Relaxed structures from a DFT study of SiHCl3 adsorbed on Mo(110), with half a layer of O in threefold hollows (2×1)

They can include metastable forms and reference structures, such as a clean host or a free molecule. Learned potentials proposed many of the starting structures, and made any amorphous part.

A slab (Cl3HMo64O8Si), relaxed in r2SCAN+rVV10 with the first 32 atoms held:
77
Lattice="10.8912 0 0 -3.6304 10.2683 0 0 0 29" pbc="T T F"
Mo 0.908 1.284 5
Mo 3.63 1.284 5
Mo 6.353 1.284 5
Mo 9.076 1.284 5
Mo 0 3.851 5
Mo 2.723 3.851 5
Mo 5.446 3.851 5
Mo 8.168 3.851 5
Mo -0.908 6.418 5
Mo 1.815 6.418 5
Mo 4.538 6.418 5
Mo 7.261 6.418 5
Mo -1.815 8.985 5
Mo 0.908 8.985 5
Mo 3.63 8.985 5
Mo 6.353 8.985 5
Mo 0 0 7.223
Mo 2.723 0 7.223
Mo 5.446 0 7.223
Mo 8.168 0 7.223
Mo -0.908 2.567 7.223
Mo 1.815 2.567 7.223
Mo 4.538 2.567 7.223
Mo 7.261 2.567 7.223
Mo -1.815 5.134 7.223
Mo 0.908 5.134 7.223
Mo 3.63 5.134 7.223
Mo 6.353 5.134 7.223
Mo -2.723 7.701 7.223
Mo 0 7.701 7.223
Mo 2.723 7.701 7.223
Mo 5.446 7.701 7.223
Mo 3.611 1.299 9.43
Mo 9.057 1.298 9.428
Mo 2.703 3.865 9.43
Mo 8.151 3.866 9.433
Mo 1.796 6.431 9.43
Mo 7.244 6.431 9.434
Mo 0.889 9 9.428
Mo 6.333 9 9.428
Mo 0.901 1.292 9.485
Mo 6.348 1.291 9.483
Mo -0.008 3.861 9.487
Mo 5.441 3.858 9.484
Mo -0.916 6.424 9.491
Mo 4.535 6.425 9.484
Mo -1.821 8.993 9.484
Mo 3.625 8.992 9.484
Mo 5.337 0.078 11.63
Mo 10.782 0.084 11.628
Mo 4.424 2.642 11.63
Mo 9.873 2.646 11.631
Mo 3.513 5.21 11.63
Mo 2.613 7.782 11.63
Mo 8.057 7.787 11.625
Mo 1.831 2.537 11.701
Mo 7.277 2.532 11.691
Mo 0.927 5.103 11.698
Mo 6.365 5.102 11.693
Mo 8.963 5.207 11.654
Mo 0.024 7.673 11.693
Mo 5.461 7.671 11.694
Mo -0.89 10.239 11.697
Mo 4.557 10.236 11.697
O 1.302 0.911 12.815
O 6.75 0.911 12.811
O 0.392 3.481 12.817
O 5.84 3.473 12.805
O 4.931 6.042 12.806
O -0.492 6.062 12.818
O -1.404 8.613 12.813
O 4.029 8.614 12.814
Cl 8.063 4.87 14.869
Cl 6.924 7.979 14.957
H -1.186 7.227 15.241
Si 8.39 6.735 15.648
Cl 8.256 6.617 17.665

A slab (Cl3HMo64O8Si), relaxed in r2SCAN+rVV10 with the first 32 atoms held:
77
Lattice="10.8912 0 0 -3.6304 10.2683 0 0 0 29" pbc="T T F"
Mo 0.908 1.284 5
Mo 3.63 1.284 5
Mo 6.353 1.284 5
Mo 9.076 1.284 5
Mo 0 3.851 5
Mo 2.723 3.851 5
Mo 5.446 3.851 5
Mo 8.168 3.851 5
Mo -0.908 6.418 5
Mo 1.815 6.418 5
Mo 4.538 6.418 5
Mo 7.261 6.418 5
Mo -1.815 8.985 5
Mo 0.908 8.985 5
Mo 3.63 8.985 5
Mo 6.353 8.985 5
Mo 0 0 7.223
Mo 2.723 0 7.223
Mo 5.446 0 7.223
Mo 8.168 0 7.223
Mo -0.908 2.567 7.223
Mo 1.815 2.567 7.223
Mo 4.538 2.567 7.223
Mo 7.261 2.567 7.223
Mo -1.815 5.134 7.223
Mo 0.908 5.134 7.223
Mo 3.63 5.134 7.223
Mo 6.353 5.134 7.223
Mo -2.723 7.701 7.223
Mo 0 7.701 7.223
Mo 2.723 7.701 7.223
Mo 5.446 7.701 7.223
Mo 3.613 1.298 9.43
Mo 9.056 1.298 9.431
Mo 2.707 3.865 9.433
Mo 8.149 3.865 9.429
Mo 1.798 6.431 9.432
Mo 7.242 6.433 9.428
Mo 0.888 8.998 9.428
Mo 6.334 9.001 9.43
Mo 0.902 1.291 9.482
Mo 6.347 1.293 9.485
Mo -0.006 3.859 9.483
Mo 5.437 3.857 9.489
Mo -0.912 6.425 9.484
Mo 4.531 6.425 9.487
Mo -1.82 8.993 9.485
Mo 3.624 8.993 9.484
Mo 5.335 0.077 11.626
Mo 10.779 0.081 11.633
Mo 4.421 2.637 11.649
Mo 9.867 2.645 11.63
Mo 3.518 5.21 11.644
Mo 8.965 5.216 11.629
Mo 2.614 7.782 11.629
Mo 8.061 7.781 11.629
Mo 1.824 2.533 11.679
Mo 7.277 2.537 11.697
Mo 0.923 5.105 11.696
Mo 6.376 5.108 11.692
Mo 0.02 7.67 11.7
Mo 5.465 7.676 11.696
Mo -0.891 10.235 11.694
Mo 4.554 10.24 11.702
O 1.309 0.915 12.812
O 6.742 0.914 12.815
O 0.399 3.474 12.81
O 5.854 3.496 12.808
O -0.512 6.046 12.813
O 4.949 6.06 12.807
O -1.42 8.614 12.811
O 4.023 8.614 12.813
Cl 3.933 1.898 14.963
Cl 2.707 4.978 14.98
H 1.133 2.56 15.22
Si 2.423 3.076 15.676
Cl 2.514 3.102 17.699

A slab (Cl3HMo64O8Si), relaxed in r2SCAN+rVV10 with the first 32 atoms held:
77
Lattice="10.8912 0 0 -3.6304 10.2683 0 0 0 29" pbc="T T F"
Mo 0.908 1.284 5
Mo 3.63 1.284 5
Mo 6.353 1.284 5
Mo 9.076 1.284 5
Mo 0 3.851 5
Mo 2.723 3.851 5
Mo 5.446 3.851 5
Mo 8.168 3.851 5
Mo -0.908 6.418 5
Mo 1.815 6.418 5
Mo 4.538 6.418 5
Mo 7.261 6.418 5
Mo -1.815 8.985 5
Mo 0.908 8.985 5
Mo 3.63 8.985 5
Mo 6.353 8.985 5
Mo 0 0 7.223
Mo 2.723 0 7.223
Mo 5.446 0 7.223
Mo 8.168 0 7.223
Mo -0.908 2.567 7.223
Mo 1.815 2.567 7.223
Mo 4.538 2.567 7.223
Mo 7.261 2.567 7.223
Mo -1.815 5.134 7.223
Mo 0.908 5.134 7.223
Mo 3.63 5.134 7.223
Mo 6.353 5.134 7.223
Mo -2.723 7.701 7.223
Mo 0 7.701 7.223
Mo 2.723 7.701 7.223
Mo 5.446 7.701 7.223
Mo 3.611 1.295 9.428
Mo 9.056 1.299 9.431
Mo 2.707 3.869 9.437
Mo 8.149 3.864 9.429
Mo 1.802 6.428 9.436
Mo 7.243 6.432 9.428
Mo 0.888 8.999 9.428
Mo 6.335 9.004 9.425
Mo 0.904 1.292 9.483
Mo 6.346 1.291 9.486
Mo -0.006 3.858 9.484
Mo 5.436 3.863 9.487
Mo -0.912 6.425 9.483
Mo 4.531 6.423 9.49
Mo -1.821 8.992 9.483
Mo 3.625 8.994 9.481
Mo 5.336 0.077 11.635
Mo 10.78 0.079 11.629
Mo 4.426 2.636 11.621
Mo 9.868 2.644 11.632
Mo 8.957 5.214 11.63
Mo 2.614 7.783 11.621
Mo 8.062 7.784 11.627
Mo 1.826 2.53 11.687
Mo 7.276 2.537 11.7
Mo 0.914 5.102 11.691
Mo 6.373 5.104 11.693
Mo 3.505 5.195 11.681
Mo 0.02 7.67 11.699
Mo 5.468 7.681 11.683
Mo -0.889 10.235 11.697
Mo 4.554 10.241 11.697
O 1.302 0.91 12.808
O 6.745 0.913 12.815
O 0.397 3.477 12.808
O 5.834 3.478 12.806
O -0.514 6.045 12.809
O 4.977 6.082 12.815
O -1.419 8.614 12.812
O 4.03 8.613 12.809
Cl 2.947 4.669 14.638
H 4.134 7.29 15.061
Cl 6.099 5.229 15.686
Si 4.211 5.958 15.659
Cl 3.505 6.022 17.562

A slab (Cl3HMo64O8Si), relaxed in r2SCAN+rVV10 with the first 32 atoms held:
77
Lattice="10.8912 0 0 -3.6304 10.2683 0 0 0 29" pbc="T T F"
Mo 0.908 1.284 5
Mo 3.63 1.284 5
Mo 6.353 1.284 5
Mo 9.076 1.284 5
Mo 0 3.851 5
Mo 2.723 3.851 5
Mo 5.446 3.851 5
Mo 8.168 3.851 5
Mo -0.908 6.418 5
Mo 1.815 6.418 5
Mo 4.538 6.418 5
Mo 7.261 6.418 5
Mo -1.815 8.985 5
Mo 0.908 8.985 5
Mo 3.63 8.985 5
Mo 6.353 8.985 5
Mo 0 0 7.223
Mo 2.723 0 7.223
Mo 5.446 0 7.223
Mo 8.168 0 7.223
Mo -0.908 2.567 7.223
Mo 1.815 2.567 7.223
Mo 4.538 2.567 7.223
Mo 7.261 2.567 7.223
Mo -1.815 5.134 7.223
Mo 0.908 5.134 7.223
Mo 3.63 5.134 7.223
Mo 6.353 5.134 7.223
Mo -2.723 7.701 7.223
Mo 0 7.701 7.223
Mo 2.723 7.701 7.223
Mo 5.446 7.701 7.223
Mo 3.611 1.298 9.429
Mo 9.058 1.302 9.426
Mo 2.704 3.862 9.428
Mo 8.148 3.867 9.431
Mo 1.799 6.435 9.436
Mo 7.241 6.431 9.429
Mo 0.893 8.996 9.434
Mo 6.335 9 9.428
Mo 0.902 1.291 9.483
Mo 6.347 1.293 9.482
Mo -0.003 3.859 9.483
Mo 5.438 3.859 9.486
Mo -0.913 6.425 9.483
Mo 4.529 6.429 9.486
Mo -1.82 8.992 9.483
Mo 3.623 8.991 9.491
Mo 5.337 0.08 11.624
Mo 10.784 0.082 11.627
Mo 4.429 2.644 11.635
Mo 9.872 2.645 11.629
Mo 3.52 5.206 11.622
Mo 8.96 5.213 11.632
Mo 8.05 7.781 11.631
Mo 1.834 2.534 11.698
Mo 7.278 2.541 11.697
Mo 0.92 5.098 11.688
Mo 6.369 5.105 11.7
Mo 0.005 7.67 11.688
Mo 5.463 7.672 11.69
Mo 2.598 7.764 11.676
Mo -0.888 10.238 11.699
Mo 4.56 10.245 11.689
O 1.303 0.913 12.811
O 6.749 0.917 12.802
O 0.395 3.478 12.808
O 5.838 3.481 12.815
O -0.509 6.045 12.808
O 4.929 6.047 12.814
O -1.421 8.612 12.809
O 4.067 8.64 12.819
Cl 1.99 7.187 14.66
H 4.856 7.479 15.1
Si 3.61 7.921 15.721
Cl 3.479 9.935 15.825
Cl 3.463 7.13 17.585

A slab (Cl3HMo64O8Si), relaxed in r2SCAN+rVV10 with the first 32 atoms held:
77
Lattice="10.8912 0 0 -3.6304 10.2683 0 0 0 29" pbc="T T F"
Mo 0.908 1.284 5
Mo 3.63 1.284 5
Mo 6.353 1.284 5
Mo 9.076 1.284 5
Mo 0 3.851 5
Mo 2.723 3.851 5
Mo 5.446 3.851 5
Mo 8.168 3.851 5
Mo -0.908 6.418 5
Mo 1.815 6.418 5
Mo 4.538 6.418 5
Mo 7.261 6.418 5
Mo -1.815 8.985 5
Mo 0.908 8.985 5
Mo 3.63 8.985 5
Mo 6.353 8.985 5
Mo 0 0 7.223
Mo 2.723 0 7.223
Mo 5.446 0 7.223
Mo 8.168 0 7.223
Mo -0.908 2.567 7.223
Mo 1.815 2.567 7.223
Mo 4.538 2.567 7.223
Mo 7.261 2.567 7.223
Mo -1.815 5.134 7.223
Mo 0.908 5.134 7.223
Mo 3.63 5.134 7.223
Mo 6.353 5.134 7.223
Mo -2.723 7.701 7.223
Mo 0 7.701 7.223
Mo 2.723 7.701 7.223
Mo 5.446 7.701 7.223
Mo 9.056 1.295 9.399
Mo 8.155 3.865 9.42
Mo 1.798 6.43 9.426
Mo 7.241 6.437 9.426
Mo 0.894 9.006 9.437
Mo 6.341 9.003 9.427
Mo 0.899 1.279 9.468
Mo 3.603 1.304 9.45
Mo 6.343 1.296 9.482
Mo 0.003 3.855 9.475
Mo 2.721 3.865 9.46
Mo 5.431 3.863 9.507
Mo -0.916 6.429 9.479
Mo 4.537 6.433 9.479
Mo -1.815 8.997 9.487
Mo 3.627 8.989 9.48
Mo 5.322 0.126 11.641
Mo 10.747 0.113 11.58
Mo 9.892 2.639 11.602
Mo 8.946 5.226 11.62
Mo 2.62 7.732 11.634
Mo 8.06 7.774 11.626
Mo 7.308 2.529 11.666
Mo 1.807 2.579 11.737
Mo 4.486 2.575 11.708
Mo 0.868 5.13 11.673
Mo 6.373 5.094 11.682
Mo 3.477 5.237 11.678
Mo 0.017 7.691 11.697
Mo 5.463 7.652 11.685
Mo -0.897 10.247 11.701
Mo 4.572 10.219 11.684
O 6.795 0.892 12.803
O 0.34 3.511 12.815
O 5.974 3.471 12.823
O -0.526 6.076 12.803
O 4.992 6.063 12.822
O -1.431 8.617 12.809
O 4.009 8.598 12.796
O 1.35 0.861 13.092
Cl 3.232 3.487 13.65
Si 1.23 0.752 14.735
Cl 7.09 9.599 15.145
H 0.794 2.033 15.295
Cl 3.036 0.227 15.495

A slab (Cl3HMo64O8Si), relaxed in rev-vdW-DF2 with the first 32 atoms held:
77
Lattice="10.9054 0 0 -3.6351 10.2817 0 0 0 29.0377" pbc="T T F"
Mo 0.909 1.286 5.007
Mo 3.635 1.286 5.007
Mo 6.361 1.286 5.007
Mo 9.088 1.286 5.007
Mo 0 3.856 5.007
Mo 2.727 3.856 5.007
Mo 5.453 3.856 5.007
Mo 8.179 3.856 5.007
Mo -0.909 6.426 5.007
Mo 1.817 6.426 5.007
Mo 4.544 6.426 5.007
Mo 7.27 6.426 5.007
Mo -1.817 8.997 5.007
Mo 0.909 8.997 5.007
Mo 3.635 8.997 5.007
Mo 6.361 8.997 5.007
Mo 0 0 7.232
Mo 2.727 0 7.232
Mo 5.453 0 7.232
Mo 8.179 0 7.232
Mo -0.909 2.57 7.232
Mo 1.817 2.57 7.232
Mo 4.544 2.57 7.232
Mo 7.27 2.57 7.232
Mo -1.817 5.141 7.232
Mo 0.909 5.141 7.232
Mo 3.635 5.141 7.232
Mo 6.361 5.141 7.232
Mo -2.727 7.711 7.232
Mo 0 7.711 7.232
Mo 2.727 7.711 7.232
Mo 5.453 7.711 7.232
Mo 3.615 1.302 9.441
Mo 9.067 1.3 9.44
Mo 2.706 3.871 9.441
Mo 8.16 3.872 9.443
Mo 1.798 6.441 9.441
Mo 7.253 6.44 9.443
Mo 0.889 9.013 9.439
Mo 6.341 9.013 9.439
Mo 0.901 1.294 9.497
Mo 6.356 1.293 9.496
Mo -0.008 3.865 9.499
Mo 5.447 3.863 9.496
Mo -0.918 6.433 9.502
Mo 4.539 6.434 9.496
Mo -1.825 9.005 9.495
Mo 3.629 9.004 9.496
Mo 5.342 0.085 11.645
Mo 10.793 0.091 11.644
Mo 4.428 2.653 11.646
Mo 9.883 2.658 11.646
Mo 3.517 5.223 11.646
Mo 2.615 7.798 11.646
Mo 8.066 7.804 11.64
Mo 1.826 2.548 11.71
Mo 7.279 2.544 11.703
Mo 0.92 5.118 11.708
Mo 6.367 5.116 11.702
Mo 8.973 5.222 11.664
Mo 0.016 7.692 11.703
Mo 5.461 7.687 11.704
Mo -0.898 10.26 11.706
Mo 4.556 10.257 11.707
O 1.309 0.917 12.838
O 6.763 0.917 12.835
O 0.398 3.49 12.84
O 5.852 3.484 12.83
O -0.491 6.073 12.84
O 4.942 6.055 12.83
O -1.403 8.629 12.836
O 4.038 8.63 12.837
Cl 8.082 4.886 14.978
Cl 6.952 8.017 15.065
H -1.148 7.255 15.27
Si 8.445 6.77 15.729
Cl 8.377 6.682 17.765

A slab (Cl3HMo64O8Si), relaxed in vdW-DF2 with the first 32 atoms held:
77
Lattice="11.1831 0 0 -3.7277 10.5435 0 0 0 29.7772" pbc="T T F"
Mo 0.932 1.318 5.134
Mo 3.727 1.318 5.134
Mo 6.523 1.318 5.134
Mo 9.319 1.318 5.134
Mo 0 3.954 5.134
Mo 2.796 3.954 5.134
Mo 5.592 3.954 5.134
Mo 8.387 3.954 5.134
Mo -0.932 6.59 5.134
Mo 1.864 6.59 5.134
Mo 4.66 6.59 5.134
Mo 7.456 6.59 5.134
Mo -1.864 9.226 5.134
Mo 0.932 9.226 5.134
Mo 3.727 9.226 5.134
Mo 6.523 9.226 5.134
Mo 0 0 7.417
Mo 2.796 0 7.417
Mo 5.592 0 7.417
Mo 8.387 0 7.417
Mo -0.932 2.636 7.417
Mo 1.864 2.636 7.417
Mo 4.66 2.636 7.417
Mo 7.456 2.636 7.417
Mo -1.864 5.272 7.417
Mo 0.932 5.272 7.417
Mo 3.727 5.272 7.417
Mo 6.523 5.272 7.417
Mo -2.796 7.907 7.417
Mo 0 7.907 7.417
Mo 2.796 7.907 7.417
Mo 5.592 7.907 7.417
Mo 0.928 1.326 9.741
Mo 3.707 1.335 9.683
Mo 6.521 1.326 9.74
Mo 9.299 1.334 9.682
Mo -0.004 3.963 9.741
Mo 2.775 3.97 9.684
Mo 5.59 3.962 9.74
Mo 8.367 3.97 9.683
Mo -0.936 6.596 9.743
Mo 1.843 6.606 9.683
Mo 4.658 6.598 9.74
Mo 7.436 6.606 9.682
Mo -1.867 9.234 9.738
Mo 0.911 9.242 9.682
Mo 3.725 9.233 9.74
Mo 6.501 9.244 9.68
Mo 5.461 0.085 11.945
Mo 11.053 0.088 11.944
Mo 4.527 2.72 11.946
Mo 10.12 2.723 11.946
Mo 3.593 5.355 11.946
Mo 2.664 7.995 11.946
Mo 8.255 8.001 11.934
Mo 1.895 2.598 12.016
Mo 7.487 2.596 12.01
Mo 0.964 5.234 12.015
Mo 6.553 5.233 12.009
Mo 9.188 5.354 11.95
Mo 0.034 7.871 12.01
Mo 5.621 7.87 12.009
Mo -0.9 10.506 12.014
Mo 4.692 10.505 12.013
O 1.339 0.927 13.135
O 6.932 0.928 13.132
O 0.407 3.565 13.136
O 6.001 3.562 13.129
O -0.519 6.207 13.138
O 5.068 6.199 13.127
O -1.448 8.833 13.134
O 4.139 8.836 13.133
Cl 8.22 5.081 15.593
Cl 7.149 8.271 15.629
H -1.241 7.433 15.696
Si 8.664 6.998 16.256
Cl -2.44 7.002 18.314

A slab (Cl3HMo64O8Si), relaxed in rev-vdW-DF2 with the first 32 atoms held:
77
Lattice="10.9054 0 0 -3.6351 10.2817 0 0 0 29.0377" pbc="T T F"
Mo 0.909 1.286 5.007
Mo 3.635 1.286 5.007
Mo 6.361 1.286 5.007
Mo 9.088 1.286 5.007
Mo 0 3.856 5.007
Mo 2.727 3.856 5.007
Mo 5.453 3.856 5.007
Mo 8.179 3.856 5.007
Mo -0.909 6.426 5.007
Mo 1.817 6.426 5.007
Mo 4.544 6.426 5.007
Mo 7.27 6.426 5.007
Mo -1.817 8.997 5.007
Mo 0.909 8.997 5.007
Mo 3.635 8.997 5.007
Mo 6.361 8.997 5.007
Mo 0 0 7.232
Mo 2.727 0 7.232
Mo 5.453 0 7.232
Mo 8.179 0 7.232
Mo -0.909 2.57 7.232
Mo 1.817 2.57 7.232
Mo 4.544 2.57 7.232
Mo 7.27 2.57 7.232
Mo -1.817 5.141 7.232
Mo 0.909 5.141 7.232
Mo 3.635 5.141 7.232
Mo 6.361 5.141 7.232
Mo -2.727 7.711 7.232
Mo 0 7.711 7.232
Mo 2.727 7.711 7.232
Mo 5.453 7.711 7.232
Mo 9.067 1.296 9.41
Mo 8.163 3.871 9.43
Mo 1.8 6.44 9.437
Mo 7.248 6.446 9.436
Mo 0.892 9.02 9.449
Mo 6.347 9.015 9.436
Mo 0.902 1.281 9.48
Mo 3.605 1.306 9.461
Mo 6.349 1.298 9.495
Mo 0.003 3.858 9.485
Mo 2.723 3.871 9.472
Mo 5.436 3.868 9.518
Mo -0.918 6.437 9.492
Mo 4.542 6.441 9.491
Mo -1.819 9.009 9.5
Mo 3.629 9.001 9.492
Mo 10.762 0.116 11.599
Mo 9.898 2.649 11.615
Mo 8.955 5.24 11.636
Mo 2.617 7.754 11.649
Mo 8.065 7.792 11.64
Mo 5.328 0.129 11.659
Mo 7.311 2.538 11.676
Mo 1.799 2.586 11.746
Mo 4.49 2.587 11.716
Mo 0.862 5.142 11.682
Mo 6.372 5.108 11.692
Mo 3.481 5.25 11.698
Mo 0.007 7.707 11.708
Mo 5.46 7.669 11.695
Mo 4.573 10.238 11.694
Mo -0.905 10.267 11.716
O 6.809 0.896 12.829
O 0.342 3.517 12.839
O 5.984 3.479 12.845
O -0.523 6.086 12.828
O 5.003 6.077 12.848
O -1.429 8.63 12.835
O 4.019 8.613 12.821
O 1.349 0.868 13.114
Cl 3.239 3.5 13.659
Si 1.219 0.774 14.775
Cl 7.078 9.627 15.19
H 0.776 2.071 15.316
Cl 3.032 0.254 15.555

A slab (Cl3HMo64O8Si), relaxed in vdW-DF2 with the first 32 atoms held:
77
Lattice="11.1831 0 0 -3.7277 10.5435 0 0 0 29.7772" pbc="T T F"
Mo 0.932 1.318 5.134
Mo 3.727 1.318 5.134
Mo 6.523 1.318 5.134
Mo 9.319 1.318 5.134
Mo 0 3.954 5.134
Mo 2.796 3.954 5.134
Mo 5.592 3.954 5.134
Mo 8.387 3.954 5.134
Mo -0.932 6.59 5.134
Mo 1.864 6.59 5.134
Mo 4.66 6.59 5.134
Mo 7.456 6.59 5.134
Mo -1.864 9.226 5.134
Mo 0.932 9.226 5.134
Mo 3.727 9.226 5.134
Mo 6.523 9.226 5.134
Mo 0 0 7.417
Mo 2.796 0 7.417
Mo 5.592 0 7.417
Mo 8.387 0 7.417
Mo -0.932 2.636 7.417
Mo 1.864 2.636 7.417
Mo 4.66 2.636 7.417
Mo 7.456 2.636 7.417
Mo -1.864 5.272 7.417
Mo 0.932 5.272 7.417
Mo 3.727 5.272 7.417
Mo 6.523 5.272 7.417
Mo -2.796 7.907 7.417
Mo 0 7.907 7.417
Mo 2.796 7.907 7.417
Mo 5.592 7.907 7.417
Mo 9.297 1.331 9.647
Mo 0.93 1.315 9.728
Mo 3.696 1.34 9.701
Mo 6.513 1.335 9.737
Mo 0.006 3.956 9.727
Mo 2.798 3.969 9.72
Mo 8.375 3.97 9.673
Mo -0.936 6.601 9.732
Mo 1.844 6.602 9.673
Mo 4.66 6.606 9.736
Mo 7.433 6.612 9.675
Mo -1.861 9.239 9.743
Mo 3.727 9.229 9.734
Mo 6.512 9.246 9.679
Mo 0.92 9.25 9.696
Mo 5.58 3.966 9.762
Mo 11.013 0.121 11.896
Mo 10.144 2.699 11.914
Mo 9.165 5.376 11.93
Mo 8.262 7.978 11.937
Mo 5.439 0.157 11.956
Mo 1.865 2.631 12.045
Mo 4.589 2.629 12.03
Mo 7.52 2.592 11.975
Mo 6.557 5.224 11.993
Mo 0.902 5.256 11.98
Mo 3.545 5.404 11.994
Mo 0.03 7.89 12.009
Mo 2.681 7.926 11.953
Mo 5.628 7.854 12
Mo -0.921 10.515 12.022
Mo 4.704 10.485 11.993
O 6.989 0.906 13.124
O 0.35 3.588 13.128
O 6.139 3.557 13.137
O -0.532 6.225 13.121
O 5.137 6.223 13.141
O -1.469 8.831 13.129
O 4.108 8.819 13.114
O 1.376 0.859 13.473
Cl 3.341 3.576 14.068
Si 1.264 0.784 15.14
Cl 7.277 9.912 15.614
H 0.849 2.077 15.68
Cl 3.09 0.237 15.933
